Computed properties of BeCu2PbSe4 (I-42m)

BeCu2PbSe4 was modelled from BeCu2GeSe4 (I-42m; itself a constructed crystal) by replacing Ge by Pb.

How was it computed?
The geometry is from r2SCAN (VASP, 500 eV cutoff) under symmetry constraints. Values from PBEsol (VASP) and the machine-learned potential PET-OMAD-S follow a separate relaxation.

Computing times, on virtual CPUs of a shared Intel Xeon server
Method | k-points | One run
r2SCAN (VASP) | 9×9×9 | not given
r2SCAN (GPAW) | 9×9×9 | 4.8 min on 8 CPUs
PBEsol (VASP) | 9×9×9 | not given
MS0 (VASP) | 9×9×9 | not given
HSE06 (VASP) | 5×5×5 | not given
PET-OMAD-S | n/a | under 1 s on 1 CPU
One run is the wall time to compute the 8-atom cell from scratch, at fixed geometry with those k-points, plus any analysis of its bands, orbitals and charges, which differs between methods.

The density of states is a broadened average over interpolated bands, and can be 20% or more from the value at the Fermi level itself.

Where are the atoms?
data_BeCu2PbSe4
_symmetry_space_group_name_H-M 'I-42m'
_symmetry_Int_Tables_number 121
_cell_length_a 5.671
_cell_length_b 5.671
_cell_length_c 11.09
_cell_angle_alpha 90
_cell_angle_beta 90
_cell_angle_gamma 90
loop_
_atom_site_label
_atom_site_fract_x
_atom_site_fract_y
_atom_site_fract_z
Be1 0 0 0
Cu1 0 0.5 0.25
Pb1 0 0 0.5
Se1 0.2891 0.2891 0.3667

What does the calculation predict?
Formation energy (eV/atom): r2SCAN gives −0.426, PBEsol gives −0.316, PET-OMAD-S gives −0.313
Volume per atom (Å³): r2SCAN gives 22.29, PBEsol gives 21.79, PET-OMAD-S gives 21.65
Bulk modulus (GPa): PET-OMAD-S gives 61
Density of states at E_F (states/eV per atom): r2SCAN gives 0.36, PBEsol gives 0.38

It has no band gap in r2SCAN, and the states at the Fermi level are mainly Cu d and Se p.

What is known of its stability?
At 0 K, PET-OMAD-S finds no imaginary vibration in a supercell of 64 atoms.